Relaxed structures from a DFT study of these cases:
- P on Si's site with added H near the interface of SiO2 on Si(001)
- P on Si's site near the interface of SiO2 on Si(001)

They can include metastable forms and reference structures, such as a clean host or a free molecule. Learned potentials proposed many of the starting structures, and made any amorphous part.

A periodic cell (H7O86PSi165), relaxed in HSE06:
259
Lattice="12.1738 0 0 0 12.1738 0 -0.3008 0.1299 29.8115" pbc="T T T"
O 0.951 8.335 0.032
O 5.957 6.086 0.124
Si 9.346 11.271 0.123
O 3.794 1.382 0.246
Si 2.443 8.964 0.416
O 10.399 10.112 0.499
Si 2.241 0.931 0.556
Si 4.469 5.565 0.646
Si 7.102 10.577 0.64
Si 5.274 1.92 0.711
Si 7.443 6.63 0.687
Si 11.711 7.69 0.656
Si 11.881 3.916 0.758
Si 9.536 3.296 0.919
O 9.847 0.322 1.032
Si 2.296 10.99 1.695
Si 3.496 7.348 1.831
Si 6.09 0.08 1.938
Si 7.18 8.601 1.943
Si 10.884 9.445 1.936
Si 1.088 2.438 1.964
Si 12.076 5.877 2.002
Si 4.798 3.742 2.071
Si 8.386 4.976 2.052
Si 9.631 1.406 2.238
Si 5.299 8.017 3.244
Si 0.489 10.424 3.174
Si 4.146 11.565 3.152
Si 2.894 3.148 3.318
Si 1.742 6.647 3.266
Si 9.013 9.098 3.339
Si 7.774 0.692 3.447
Si 6.613 4.287 3.417
Si 10.219 5.56 3.398
Si 11.554 1.786 3.461
Si 1.092 8.552 4.544
Si 3.513 1.225 4.561
Si 5.957 6.183 4.641
Si 4.716 9.807 4.63
Si 10.838 3.68 4.7
Si 2.332 4.921 4.725
Si 8.408 10.962 4.676
Si 12.09 12.111 4.73
Si 7.166 2.483 4.795
Si 9.615 7.345 4.765
Si 1.746 0.613 6.014
Si 5.292 1.833 6.023
Si 0.484 4.308 6.044
Si 4.167 5.531 6.037
Si 11.486 7.972 6.014
Si 2.894 9.157 5.969
Si 6.555 10.369 6.009
Si 10.223 11.559 6.049
Si 9.023 3.072 6.083
Si 7.76 6.737 6.058
Si 9.623 1.226 7.4
Si 1.101 2.455 7.36
Si 4.734 3.676 7.376
Si 8.378 4.903 7.41
Si 12.056 6.136 7.384
Si 3.525 7.353 7.371
Si 7.153 8.558 7.402
Si 10.831 9.751 7.408
Si 2.319 10.966 7.37
Si 5.942 12.189 7.377
Si 7.774 0.63 8.733
Si 11.451 1.862 8.733
Si 2.914 3.072 8.727
Si 10.22 5.524 8.735
Si 1.71 6.723 8.733
Si 0.484 10.394 8.731
Si 4.128 11.562 8.743
Si 6.549 4.27 8.757
Si 5.34 7.932 8.763
Si 8.987 9.146 8.754
Si 12.049 0.045 10.088
Si 3.521 1.238 10.074
Si 7.186 2.454 10.103
Si 10.846 3.7 10.093
Si 2.324 4.892 10.091
Si 5.924 6.088 10.133
Si 9.562 7.304 10.109
Si 1.071 8.55 10.062
Si 4.733 9.751 10.115
Si 8.374 10.982 10.099
Si 1.694 0.65 11.44
Si 5.347 1.839 11.431
Si 9.014 3.103 11.45
Si 11.406 7.951 11.399
Si 2.882 9.128 11.431
Si 10.207 11.631 11.427
Si 0.525 4.27 11.452
Si 4.106 5.461 11.521
Si 7.754 6.667 11.5
Si 6.55 10.372 11.47
Si 12.04 6.124 12.733
Si 10.765 9.769 12.73
Si 2.287 10.964 12.742
Si 9.636 1.297 12.795
Si 1.142 2.459 12.85
Si 3.434 7.319 12.841
Si 7.085 8.504 12.8
Si 5.954 12.221 12.813
Si 4.741 3.605 12.853
Si 8.388 4.856 12.905
Si 0.452 10.306 14.041
Si 7.792 0.753 14.137
P 1.613 6.655 14.13
Si 8.924 9.191 14.078
Si 4.095 11.566 14.111
Si 11.46 1.892 14.17
Si 10.306 5.502 14.168
Si 5.262 7.916 14.215
Si 2.941 3.051 14.261
Si 6.522 4.203 14.274
Si 9.691 7.419 15.389
Si 8.351 11.067 15.392
Si -0.121 12.145 15.382
Si 2.583 5.043 15.509
Si 5.916 6.101 15.53
Si 1.059 8.491 15.457
Si 4.759 9.799 15.523
Si 3.536 1.113 15.606
Si 10.935 3.706 15.603
Si 7.13 2.391 15.739
Si 7.917 6.619 16.601
Si 6.437 10.946 16.739
Si 10.274 11.406 16.675
Si 8.896 3.572 16.846
Si 0.75 4.35 16.797
Si 11.26 8.418 16.811
Si 2.847 9.276 16.759
Si 1.751 12.216 16.783
Si 5.5 1.044 16.968
O 8.361 5.104 17.03
O 10.781 9.926 17.156
O 2.22 10.71 17.233
H 4.067 4.287 17.64
Si 4.938 5.484 17.55
O 0.391 5.719 17.599
O 7.739 7.629 17.879
H 10.026 12.25 17.873
O 1.15 3.274 17.97
O 3.111 8.324 18.072
O 6.936 10.206 18.127
O 1.288 0.69 18.203
O 11.377 7.824 18.32
O 9.191 3.15 18.402
H 6.129 5.122 18.374
Si 11.704 6.328 18.81
Si 4.237 7.36 18.753
Si 7.046 8.743 18.815
Si 1.593 2.08 18.956
O 10.333 5.51 18.973
O 5.528 8.281 19.107
Si 4.6 1.32 19.194
O 3.193 2.161 19.222
Si 9.624 4.195 19.571
O 4.317 12.005 19.815
O 5.626 2.107 20.169
O 0.381 6.33 20.163
O 3.716 6.853 20.233
O 7.921 8.877 20.163
O 0.745 2.066 20.337
O 8.359 4.689 20.418
O 10.707 3.458 20.476
H 2.133 11.003 20.634
O 6.059 5.807 20.863
O 10.592 0.918 21.116
O 7.998 1.493 21.089
Si 11.524 2.252 21.13
H 2.404 7.95 21.097
O 8.746 11.181 21.133
Si 3.462 11.41 21.085
Si 6.541 2.042 21.498
Si 7.25 4.956 21.535
Si 4.699 6.427 21.47
Si 8.152 9.73 21.517
Si 9.124 0.478 21.649
Si 0.52 6.968 21.636
O 1.659 8.103 21.687
O 4.215 10.149 21.758
O 6.694 3.54 22.083
O 11.3 7.647 22.06
O 3.342 0.403 22.205
O 3.989 5.279 22.346
O 5.056 7.742 22.315
O 6.74 9.835 22.281
O 9.202 9.057 22.519
O 5.854 1.106 22.638
O 0.823 5.72 22.62
Si 5.261 9.308 22.637
O 11.791 2.697 22.664
O 7.771 5.825 22.795
Si 4.333 1.17 23.216
O 3.903 2.719 23.194
O 9.972 4.592 23.2
Si 10.383 8.245 23.227
O 9.05 0.563 23.264
Si 3.877 4.264 23.598
Si 11.021 3.533 23.817
Si 8.958 5.653 23.875
O 9.72 7.052 24.107
Si 1.089 5.342 24.157
O 11.278 9.152 24.232
O 5.049 9.491 24.24
O 2.461 4.532 24.305
O 11.31 0.248 24.466
Si 9.868 0.956 24.589
O 4.242 0.48 24.686
O 10.138 2.539 24.727
O -0.077 4.352 24.697
O 5.049 4.56 24.679
O 1.146 6.696 25.017
O 1.704 12.009 24.969
O 4.797 7.098 25.176
O 8.411 5.111 25.287
Si 5.45 8.542 25.493
Si 0.229 12.166 25.611
O 7.072 8.505 25.653
Si 3.09 0.12 25.766
Si 11.187 9.384 25.839
O 9.081 0.481 25.896
Si 4.948 5.651 25.869
O 9.601 9.428 26.125
O -0.237 10.758 26.296
Si 1.132 7.389 26.471
O 2.276 8.531 26.512
O 0.321 1.319 26.576
O 11.882 8.149 26.638
Si 8.088 9.285 26.648
O 2.911 1.403 26.745
O 6.29 5.768 26.744
O 3.306 11.021 26.733
Si 7.752 5.092 26.753
O 3.693 5.249 26.781
O 7.481 10.777 26.817
O 4.823 9.011 26.915
O 7.444 3.58 27.213
Si 8.292 12.126 27.182
Si 3.319 9.501 27.27
Si 1.558 1.937 27.466
O 1.751 3.557 27.621
O 1.394 6.212 27.57
O 7.274 1.061 27.744
Si 2.481 5.013 27.809
O 8.722 5.902 27.771
O 8.174 8.503 28.058
Si 7.27 2.528 28.415
O 9.317 11.762 28.377
Si 8.726 7.169 28.808
O 1.264 1.231 28.895
O 2.991 9.41 28.855
H -0.194 4.279 29.159
H 6.014 10.493 29.211
O 5.876 2.592 29.253
O 3.147 5.173 29.278
O 10.25 7.428 29.349
O 8.534 2.812 29.371

A periodic cell (H7O86PSi165, charge +1, net moment 1 μB), relaxed in HSE06:
259
Lattice="12.1738 0 0 0 12.1738 0 -0.3008 0.1299 29.8115" pbc="T T T"
O 0.97 8.335 0.036
O 5.981 6.09 0.131
Si 9.373 11.268 0.134
O 3.818 1.386 0.253
Si 2.463 8.96 0.418
O 10.43 10.113 0.511
Si 2.266 0.931 0.563
Si 4.491 5.567 0.644
Si 5.298 1.926 0.714
Si 7.469 6.632 0.689
Si 11.729 7.688 0.653
Si 7.13 10.579 0.652
Si 11.909 3.92 0.76
Si 9.563 3.301 0.921
O 9.878 0.326 1.034
Si 2.327 10.99 1.699
Si 3.524 7.351 1.834
Si 6.12 0.087 1.942
Si 10.914 9.443 1.944
Si 1.119 2.446 1.967
Si 12.105 5.881 2.004
Si 7.212 8.603 1.95
Si 4.827 3.749 2.074
Si 8.42 4.984 2.056
Si 9.663 1.41 2.237
Si 5.33 8.022 3.248
Si 0.522 10.427 3.179
Si 4.177 11.571 3.154
Si 2.925 3.157 3.32
Si 1.772 6.653 3.269
Si 9.044 9.105 3.347
Si 7.806 0.701 3.449
Si 6.646 4.298 3.418
Si 10.252 5.57 3.403
Si 11.585 1.796 3.462
Si 1.132 8.56 4.55
Si 3.55 1.236 4.56
Si 5.997 6.193 4.645
Si 4.753 9.817 4.632
Si 10.877 3.692 4.701
Si 2.37 4.931 4.728
Si 8.444 10.975 4.679
Si -0.047 12.122 4.73
Si 7.208 2.498 4.794
Si 9.656 7.357 4.773
Si 1.784 0.627 6.012
Si 5.332 1.852 6.016
Si 0.524 4.319 6.046
Si 4.208 5.544 6.039
Si 11.528 7.987 6.022
Si 2.934 9.17 5.974
Si 6.592 10.383 6.011
Si 9.065 3.088 6.085
Si 7.802 6.747 6.063
Si 10.262 11.576 6.051
Si 5.989 0.042 7.368
Si 9.673 1.247 7.404
Si 1.146 2.469 7.363
Si 4.782 3.692 7.376
Si 8.426 4.917 7.42
Si -0.074 6.147 7.386
Si 3.571 7.368 7.374
Si 7.196 8.572 7.402
Si 10.878 9.774 7.412
Si 2.361 10.986 7.37
Si 7.821 0.654 8.727
Si 11.502 1.88 8.743
Si 2.963 3.089 8.725
Si 10.273 5.534 8.745
Si 1.754 6.738 8.733
Si 0.529 10.425 8.739
Si 4.174 11.6 8.729
Si 6.595 4.284 8.762
Si 5.387 7.947 8.767
Si 9.031 9.169 8.75
Si -0.07 0.075 10.113
Si 3.572 1.267 10.08
Si 7.24 2.471 10.109
Si 10.907 3.714 10.113
Si 2.376 4.91 10.09
Si 5.976 6.103 10.142
Si 9.604 7.323 10.1
Si 1.117 8.57 10.053
Si 4.797 9.795 10.086
Si 8.43 11.012 10.088
Si 5.403 1.851 11.438
Si 11.441 7.992 11.387
Si 2.937 9.195 11.383
Si 10.251 11.656 11.435
Si 1.755 0.698 11.466
Si 9.072 3.111 11.459
Si 0.599 4.29 11.474
Si 4.151 5.476 11.526
Si 7.812 6.68 11.504
Si 6.609 10.404 11.451
Si -0.096 6.159 12.712
Si 10.802 9.796 12.742
Si 2.337 10.993 12.742
Si 9.685 1.311 12.82
Si 3.535 7.404 12.772
Si 7.156 8.541 12.772
Si 6.01 12.228 12.82
Si 1.203 2.498 12.912
Si 4.828 3.626 12.864
Si 8.469 4.869 12.909
P 1.603 7.022 13.95
Si 0.474 10.409 14.034
Si 8.964 9.208 14.092
Si 4.167 11.502 14.104
Si 7.84 0.749 14.162
Si 11.501 1.921 14.209
Si 10.38 5.525 14.189
Si 5.351 7.946 14.18
Si 3.112 2.886 14.301
Si 6.611 4.207 14.28
H 2.222 5.737 15.03
Si 9.7 7.413 15.394
Si 8.383 11.065 15.43
Si -0.096 12.187 15.434
Si 5.985 6.129 15.486
Si 1.044 8.625 15.457
Si 4.811 9.768 15.539
Si 3.626 0.99 15.636
Si 10.96 3.727 15.637
Si 7.169 2.38 15.76
Si 2.723 4.507 15.915
Si 7.95 6.595 16.641
Si 10.298 11.413 16.719
Si 11.253 8.424 16.818
Si 2.875 9.277 16.76
Si 6.467 10.924 16.779
Si 1.791 12.2 16.823
Si 8.913 3.562 16.888
Si 5.555 1.026 17.019
Si 0.708 4.203 17.017
O 8.318 5.073 17.104
Si 4.502 5.437 17.157
O 10.795 9.928 17.199
O 2.268 10.699 17.277
O 0.515 5.697 17.63
H 10.049 0.082 17.916
H 5.211 4.34 17.876
O 7.85 7.624 17.897
O 3.088 8.276 18.044
O 1.322 0.653 18.244
O 6.912 10.153 18.163
O 0.891 3.205 18.285
O 11.414 7.781 18.297
O 9.249 3.11 18.42
Si 4.19 7.244 18.663
Si 11.781 6.308 18.823
Si 7.042 8.675 18.815
O 5.542 8.091 18.94
O 10.447 5.425 18.966
Si 1.568 1.989 19.103
Si 4.59 1.319 19.224
O 3.181 2.173 19.228
Si 9.719 4.131 19.602
O 4.289 11.999 19.81
O 3.749 6.714 20.147
O 5.612 2.099 20.201
O 0.447 6.362 20.173
O 7.84 8.812 20.202
O 8.46 4.653 20.44
O 0.798 1.856 20.514
O 10.8 3.363 20.481
H 2.123 10.98 20.644
O 6.112 5.734 20.795
O 7.991 1.436 21.083
H 2.447 7.957 21.123
Si 3.458 11.373 21.088
O 10.577 0.841 21.161
Si 11.541 2.146 21.214
O 8.717 11.126 21.152
Si 4.74 6.344 21.404
Si 6.553 2.015 21.518
Si 7.308 4.922 21.52
Si 8.124 9.678 21.544
Si 9.099 0.42 21.678
Si 0.557 6.968 21.665
O 4.222 10.088 21.7
O 1.731 8.068 21.753
O 6.75 3.513 22.082
O 11.341 7.673 22.052
O 3.366 0.347 22.224
O 5.068 7.687 22.218
O 4.041 5.214 22.308
O 6.727 9.796 22.325
O 9.195 8.999 22.514
O 0.798 5.698 22.632
Si 5.242 9.244 22.612
O 5.866 1.087 22.66
O 11.773 2.629 22.733
O 7.795 5.817 22.774
Si 4.342 1.137 23.234
O 3.899 2.681 23.187
O 9.975 4.552 23.211
Si 10.401 8.228 23.227
O 9.023 0.537 23.289
Si 3.89 4.23 23.585
Si 11.01 3.5 23.863
Si 8.971 5.635 23.872
O 9.763 7.017 24.096
Si 1.087 5.317 24.167
O 11.277 9.149 24.233
O 4.992 9.414 24.206
O 2.47 4.522 24.274
O 11.293 0.236 24.487
Si 9.847 0.935 24.614
O 4.244 0.456 24.703
O -0.071 4.324 24.719
O 5.053 4.517 24.676
O 10.109 2.519 24.77
O 1.146 6.67 25.027
O 1.695 12 24.979
O 4.809 7.05 25.166
O 8.407 5.113 25.282
Si 5.435 8.504 25.477
O 7.059 8.502 25.634
Si 0.221 12.154 25.627
Si 11.18 9.372 25.843
Si 3.083 12.279 25.778
O 9.058 0.453 25.912
Si 4.953 5.608 25.869
O 9.59 9.417 26.113
O -0.243 10.742 26.307
Si 1.125 7.372 26.477
O 2.262 8.52 26.516
O 0.317 1.306 26.594
O 11.871 8.129 26.635
Si 8.077 9.269 26.641
O 3.302 11.007 26.741
O 2.909 1.393 26.751
Si 7.762 5.07 26.754
O 3.688 5.218 26.773
O 6.289 5.726 26.753
O 7.469 10.756 26.842
O 4.811 8.984 26.894
O 7.475 3.551 27.203
Si 8.284 12.102 27.205
Si 3.316 9.483 27.267
Si 1.559 1.926 27.477
O 1.752 3.545 27.638
O 1.397 6.2 27.58
O 7.28 1.04 27.784
Si 2.486 5 27.816
O 8.731 5.879 27.774
O 8.175 8.474 28.042
Si 7.29 2.521 28.423
O 9.33 11.74 28.383
Si 8.742 7.155 28.803
O 1.278 1.219 28.909
O 3.009 9.393 28.857
H -0.167 4.288 29.163
H 6.039 10.492 29.225
O 5.896 2.608 29.259
O 3.168 5.175 29.279
O 10.265 7.425 29.35
O 8.553 2.818 29.38
